Relaxed point defects in YTa2N4 (Cmcm)

Each is one defect in a periodic cell, named by the atoms that it adds and removes. Nearby atoms may have rearranged, and its site needn't be the most stable one. Unless it was free, the lattice is the bulk crystal's, which may come from another functional.

One Ta vacancy (N40Ta19Y10), relaxed in r2SCAN:
69
Lattice="-7.7877 -5.0818 0 7.7877 -5.0818 0 0 0 10.3232" pbc="T T T"
Ta -2.912 -6.478 0.748
Ta 2.912 -6.478 0.748
Ta -1.611 -1.329 0.66
Ta 1.611 -1.329 0.66
N 0 -2.731 1.148
N -1.703 -7.915 1.152
N 1.703 -7.915 1.152
N -3.144 -2.67 1.152
N 3.144 -2.67 1.152
Y 0 -8.832 2.472
N -3.077 -5.671 2.6
N 3.077 -5.671 2.6
N -6.253 -5.64 2.578
N 6.253 -5.64 2.578
Y -4.647 -3.967 2.61
Y 4.647 -3.967 2.61
Y -1.533 -3.932 2.562
Y 1.533 -3.932 2.562
N 0 -5.545 2.747
N -1.569 -7.795 4.016
N 1.569 -7.795 4.016
N -3.114 -2.697 4.012
N 0 -2.689 4.019
N 3.114 -2.697 4.012
Ta -3.093 -6.439 4.448
Ta 3.093 -6.439 4.448
Ta 0 -6.34 4.403
Ta -1.547 -1.304 4.41
Ta 1.547 -1.304 4.41
N -4.667 -5.081 5.152
N -1.581 -5.089 5.224
N 1.581 -5.089 5.224
N 4.667 -5.081 5.152
N 0 -0.008 5.185
Ta -1.53 -8.837 5.931
Ta 1.53 -8.837 5.931
Ta -3.105 -3.766 5.892
Ta 0 -3.754 5.919
Ta 3.105 -3.766 5.892
N -3.103 -7.462 6.329
N 3.103 -7.462 6.329
N -1.562 -2.376 6.325
N 1.562 -2.376 6.325
N 0 -7.503 6.375
Y -4.667 -6.243 7.75
Y 4.667 -6.243 7.75
N -6.225 -4.561 7.738
N 6.225 -4.561 7.738
N -3.138 -4.477 7.741
N 3.138 -4.477 7.741
Y -1.547 -6.227 7.791
Y 1.547 -6.227 7.791
N 0 -4.461 7.779
Y 0 -1.227 7.787
N 0 -7.52 9.05
N -3.089 -7.426 9.153
N 3.089 -7.426 9.153
N -1.578 -2.372 9.204
N 1.578 -2.372 9.204
Ta -1.449 -8.79 9.618
Ta 1.449 -8.79 9.618
Ta -3.222 -3.731 9.627
Ta 3.222 -3.731 9.627
Ta 0 -3.914 9.762
N 0 -10.161 10.313
N -4.609 -5.098 10.307
N 4.609 -5.098 10.307
N -1.634 -5.009 10.299
N 1.634 -5.009 10.299
